Relaxed surfaces of O2LaSe2Cu2Y (P4mm)

Miller indices refer to the conventional cell with roughly a = 4.0 Å, c = 8.7 Å. A slab's termination, or an adsorbate's site, needn't be the most stable one. Unless it was free, the lattice is the bulk crystal's, which may come from another functional.

A (102) slab (8 Cu, 4 La, 8 O, 8 Se and 4 Y atoms), relaxed in r2SCAN with the first 16 atoms held:
32
Lattice="3.9657 0 0 0 11.8318 0 0 0 26.0268" pbc="T T F"
Cu 1.983 3.375 10.85
O 1.983 9.194 10.763
Se 1.983 0.901 11.287
Y 1.983 7.08 11.525
La 0 10.156 11.631
Se 0 4.493 11.86
O 0 7.865 12.234
Cu 0 2.045 12.321
O 1.983 6.536 13.706
Cu 1.983 0.716 13.793
Se 1.983 10.074 14.23
Y 1.983 4.422 14.468
La 0 7.497 14.574
Se 0 1.835 14.803
O 0 5.206 15.177
Cu 0 11.219 15.264
O 1.983 11.732 7.806
Se 1.983 3.451 8.256
La 0 0.894 8.512
Cu 1.983 5.836 8.546
Se 0 7.185 8.718
Y 1.983 9.681 8.664
O 0 10.495 9.276
Cu 0 4.345 9.387
O 1.983 3.875 16.657
Cu 1.983 10.208 16.694
Y 1.983 1.761 17.323
Se 1.983 7.376 17.386
La 0 4.777 17.47
Cu 0 8.753 17.599
Se 0 11.135 17.82
O 0 2.543 18.088

A (110) slab (8 Cu, 4 La, 8 O, 8 Se and 4 Y atoms), relaxed in r2SCAN:
32
Lattice="5.6084 0 0 0 8.7798 0 0 0 26.8567" pbc="T T F"
O 0.999 8.566 8.015
Cu 4.442 4.54 8.769
La 2.58 0.908 8.862
Se 0.332 2.942 9.015
Se 2.921 6.167 9.133
Y 0.07 7.5 9.524
O 4.238 0.075 10.504
Cu 1.219 4.575 10.545
O 1.458 0.025 10.674
Cu 3.821 5.015 11.078
La 0.028 1.456 11.919
Se 2.856 3.015 11.964
Y 2.896 7.913 12.08
Se 0.101 6.105 12.154
Cu 1.415 4.413 13.332
O 4.28 0.204 13.404
O 1.476 0.204 13.453
Cu 4.219 4.413 13.525
Se 2.906 6.105 14.702
Y 0.092 7.913 14.777
La 2.832 1.456 14.938
Se 0.051 3.015 14.893
Cu 1.017 5.015 15.779
O 4.262 0.025 16.182
Cu 4.023 4.575 16.311
O 1.434 0.075 16.353
Y 2.874 7.5 17.332
Se 0.117 6.167 17.724
Se 3.136 2.942 17.841
La 5.384 0.908 17.995
Cu 1.637 4.54 18.088
O 3.803 8.566 18.842

A (103) slab (10 Cu, 5 La, 10 O, 10 Se and 5 Y atoms), relaxed in r2SCAN with the first 16 atoms held:
40
Lattice="3.9657 0 0 0 14.786 0 0 0 26.3413" pbc="T T F"
La 0 12.381 11.218
Se 1.983 0.189 11.393
O 0 10.016 11.352
Cu 1.983 2.7 11.457
O 1.983 8.421 12.53
Cu 0 1.105 12.634
Se 0 3.596 12.67
Y 1.983 6.197 12.856
La 0 9.19 13.572
O 0 6.825 13.707
Se 1.983 11.784 13.748
Cu 1.983 14.296 13.812
O 1.983 5.23 14.884
Se 0 0.405 15.025
Cu 0 12.7 14.989
Y 1.983 3.006 15.211
Se 0 10.129 7.71
O 1.983 14.533 7.67
Y 1.983 12.36 8.215
La 0 0.588 8.523
Cu 0 8.066 8.546
Se 1.983 3.114 8.828
O 0 13.109 8.976
Cu 1.983 5.295 9.712
Cu 0 3.658 10.156
Se 0 6.552 10.227
O 1.983 11.609 10.264
Y 1.983 9.426 10.492
La 0 5.935 15.94
O 0 3.598 16.055
Cu 1.983 11.619 16.218
Se 1.983 8.763 16.288
Cu 0 10.014 16.829
O 1.983 2.052 17.253
Y 1.983 14.67 17.54
Se 0 12.234 17.554
Cu 1.983 7.351 18.057
La 0 2.792 18.252
O 0 0.48 18.442
Se 1.983 5.199 18.637

A (101) slab (6 Cu, 3 La, 6 O, 6 Se and 3 Y atoms), relaxed in r2SCAN with the first 8 atoms held:
24
Lattice="3.9657 0 0 0 9.6339 0 0 0 25.6441" pbc="T T F"
Y 1.983 4.614 11.434
Cu 1.983 0.88 11.923
O 0 5.578 11.869
Se 0 2.253 12.544
Se 1.983 8.292 13.095
Cu 0 0.063 13.73
O 1.983 4.762 13.676
La 0 5.943 14.21
Y 1.983 6.027 8.051
O 0 6.933 8.093
Se 0 3.792 8.743
Cu 1.983 2.513 8.971
Se 1.983 0.195 9.416
O 1.983 6.401 10.096
Cu 0 1.425 10.229
La 0 7.643 10.499
Y 1.983 2.924 15.055
Cu 1.983 9.19 15.391
O 0 3.93 15.481
Se 0 0.724 16.202
Cu 0 8.049 16.714
Se 1.983 6.698 16.95
O 1.983 3.312 17.328
La 0 4.284 17.672
